Relaxed structures: P4mm BaTiO3(110) on Pnma GdScO3(001)

2 cells of BaTiO3(110) on 1 of GdScO3(001), with [1-10] along [100]; the film is strained by +2.1% and −2.1% in the plane and +0.5% along its normal. The learned potential PET-MAD placed the film on the substrate, for up to three pairs of terminations. DFT then relaxed up to 6 Å on each side of the interface, with the rest of the substrate held and the rest of the film rigid, and the same atoms of each slab alone.

The interface (14 Ba, 14 Gd, 84 O, 14 Sc and 14 Ti atoms), relaxed in r2SCAN+rVV10:
140
Lattice="5.7402 0 0 0 7.9097 0 0 0 51.2" pbc="T T F"
O 2.095 0.186 6.592
O 2.091 3.765 6.586
O 0.332 5.931 6.847
Gd 3.09 1.98 7.318
Sc 0.225 3.996 7.363
Gd 2.606 5.934 7.366
Sc 0.225 7.867 7.368
O 5.368 1.976 7.638
O 4.079 4.5 8.431
O 4.083 7.359 8.433
O 1.089 4.39 9.12
O 1.095 7.461 9.118
O 2.531 1.977 9.388
Gd 5.375 5.927 9.9
Sc 2.909 3.97 10.061
Sc 2.911 7.892 10.062
Gd 0.374 1.979 10.174
O 3.208 5.932 10.766
O 4.622 0.579 11.105
O 4.623 3.38 11.104
O 1.757 0.512 11.719
O 1.757 3.443 11.719
O 0.299 5.932 12.08
Gd 3.228 1.977 12.66
Sc 0 0 12.76
Sc 0 3.955 12.76
Gd 2.512 5.932 12.859
O 5.441 1.977 13.44
O 3.983 4.467 13.801
O 3.983 7.398 13.801
O 1.113 4.467 14.444
O 1.113 7.398 14.444
O 2.571 1.977 14.805
Gd 5.382 5.932 15.386
Sc 2.87 0 15.485
Sc 2.87 3.955 15.485
Gd 0.358 1.977 15.585
O 3.169 5.932 16.165
O 4.627 0.512 16.526
O 4.627 3.443 16.526
O 1.757 0.512 17.17
O 1.757 3.443 17.17
O 0.299 5.932 17.531
Gd 3.228 1.977 18.112
Sc 0 0 18.211
Sc 0 3.955 18.211
Gd 2.512 5.932 18.311
O 5.441 1.977 18.891
O 3.983 4.467 19.252
O 3.983 7.398 19.252
O 1.138 4.484 19.877
O 1.138 7.38 19.877
O 2.576 1.977 20.265
Gd 5.358 5.932 20.833
Sc 2.867 0.001 20.933
Sc 2.867 3.953 20.933
Gd 0.364 1.977 21.034
O 3.146 5.932 21.689
O 4.711 0.345 21.837
O 4.711 3.609 21.837
O 1.762 0.527 22.61
O 1.762 3.428 22.611
O 0.298 5.932 23.106
Sc 5.691 0.02 23.562
Sc 5.691 3.934 23.562
Gd 3.054 1.978 23.811
Gd 2.538 5.931 23.82
O 5.332 1.977 23.979
O 3.915 4.218 24.826
O 3.916 7.643 24.826
O 1.291 4.189 25.191
O 1.292 7.672 25.19
O 2.789 1.974 26.165
Ti 2.648 4.012 26.421
Ti 2.648 7.858 26.419
Ba 5.641 1.979 26.523
Ba 5.516 5.934 26.517
O 2.784 5.93 26.601
O 1.395 0.059 27.882
O 4.264 0.055 27.878
O 1.394 3.888 27.882
O 4.264 3.894 27.877
Ti 5.511 0.035 29.294
Ba 2.72 1.983 29.303
O 5.665 1.963 29.346
Ti 5.512 3.966 29.293
Ba 2.7 5.938 29.314
O 5.658 5.915 29.266
O 4.252 3.955 30.674
O 4.251 7.893 30.674
O 1.373 3.954 30.762
O 1.373 7.895 30.762
Ti 2.613 0.036 32.144
O 2.813 1.952 32.144
Ba 5.574 1.989 32.143
Ti 2.613 3.991 32.144
O 2.813 5.907 32.144
Ba 5.574 5.944 32.143
O 1.378 3.944 33.526
O 1.378 7.899 33.526
O 4.248 3.943 33.59
O 4.248 7.898 33.59
Ti 5.483 0.036 34.97
Ba 2.704 1.989 34.969
O 5.683 1.952 34.97
Ti 5.483 3.991 34.97
Ba 2.704 5.944 34.969
O 5.683 5.907 34.97
O 1.378 3.943 36.416
O 4.248 3.944 36.352
O 1.378 7.898 36.416
O 4.248 7.899 36.352
Ti 2.613 0.036 37.795
O 2.813 1.952 37.796
Ba 5.574 1.989 37.794
Ti 2.613 3.991 37.795
O 2.813 5.907 37.796
Ba 5.574 5.944 37.794
O 1.378 3.944 39.178
O 4.248 3.943 39.242
O 1.378 7.899 39.178
O 4.248 7.898 39.242
Ba 2.715 1.984 40.596
Ba 2.715 5.939 40.596
Ti 5.477 0.033 40.659
O 5.653 1.955 40.651
Ti 5.477 3.988 40.659
O 5.653 5.91 40.651
O 1.361 3.945 41.981
O 1.361 7.9 41.981
O 4.309 3.947 42.099
O 4.309 7.902 42.099
Ti 2.479 0.003 43.401
Ti 2.479 3.958 43.401
O 2.889 1.97 43.485
O 2.889 5.925 43.485
Ba 5.575 1.978 43.584
Ba 5.575 5.933 43.584
O 1.271 3.951 44.641
O 1.271 7.906 44.641

The strained slab of P4mm BaTiO3(110) alone (14 Ba, 42 O and 14 Ti atoms), relaxed in r2SCAN+rVV10:
70
Lattice="5.7402 0 0 0 7.9097 0 0 0 33.6" pbc="T T F"
O 1.207 3.951 7.14
O 1.206 7.905 7.141
Ba 5.56 1.976 8.215
Ba 5.559 5.93 8.215
O 2.852 1.97 8.279
O 2.852 5.925 8.279
Ti 2.446 3.951 8.352
Ti 2.446 7.906 8.352
O 4.282 3.946 9.664
O 4.282 7.901 9.664
O 1.342 3.944 9.788
O 1.343 7.899 9.788
Ti 5.449 0.028 11.109
O 5.627 1.955 11.111
Ti 5.449 3.982 11.109
O 5.627 5.91 11.111
Ba 2.689 1.98 11.154
Ba 2.689 5.935 11.154
O 4.196 3.942 12.493
O 4.196 7.897 12.493
O 1.335 3.943 12.604
O 1.335 7.898 12.604
Ti 2.574 0.032 13.979
O 2.774 1.948 13.98
Ba 5.536 1.985 13.978
Ti 2.574 3.987 13.979
O 2.774 5.903 13.98
Ba 5.536 5.94 13.978
O 1.34 3.94 15.361
O 4.21 3.939 15.425
O 1.34 7.895 15.361
O 4.21 7.894 15.425
Ti 5.444 0.032 16.805
O 5.644 1.948 16.805
Ba 2.666 1.985 16.804
Ti 5.444 3.987 16.805
Ba 2.666 5.94 16.804
O 5.644 5.903 16.805
O 4.21 3.94 18.187
O 4.21 7.895 18.187
O 1.34 3.939 18.251
O 1.34 7.894 18.251
Ti 2.574 0.032 19.631
O 2.774 1.948 19.631
Ba 5.536 1.985 19.63
Ti 2.574 3.987 19.631
O 2.774 5.903 19.631
Ba 5.536 5.94 19.63
O 1.34 3.94 21.013
O 1.34 7.895 21.013
O 4.21 3.939 21.077
O 4.21 7.894 21.077
Ba 2.676 1.98 22.432
Ba 2.676 5.935 22.432
Ti 5.439 0.029 22.495
O 5.614 1.951 22.487
Ti 5.439 3.984 22.495
O 5.614 5.906 22.487
O 1.323 3.941 23.816
O 1.323 7.896 23.816
O 4.271 3.943 23.934
O 4.271 7.898 23.934
Ti 2.441 -0.001 25.236
Ti 2.441 3.954 25.236
O 2.85 1.966 25.321
O 2.85 5.921 25.321
Ba 5.536 1.974 25.419
Ba 5.536 5.929 25.419
O 1.232 3.947 26.476
O 1.232 7.902 26.476
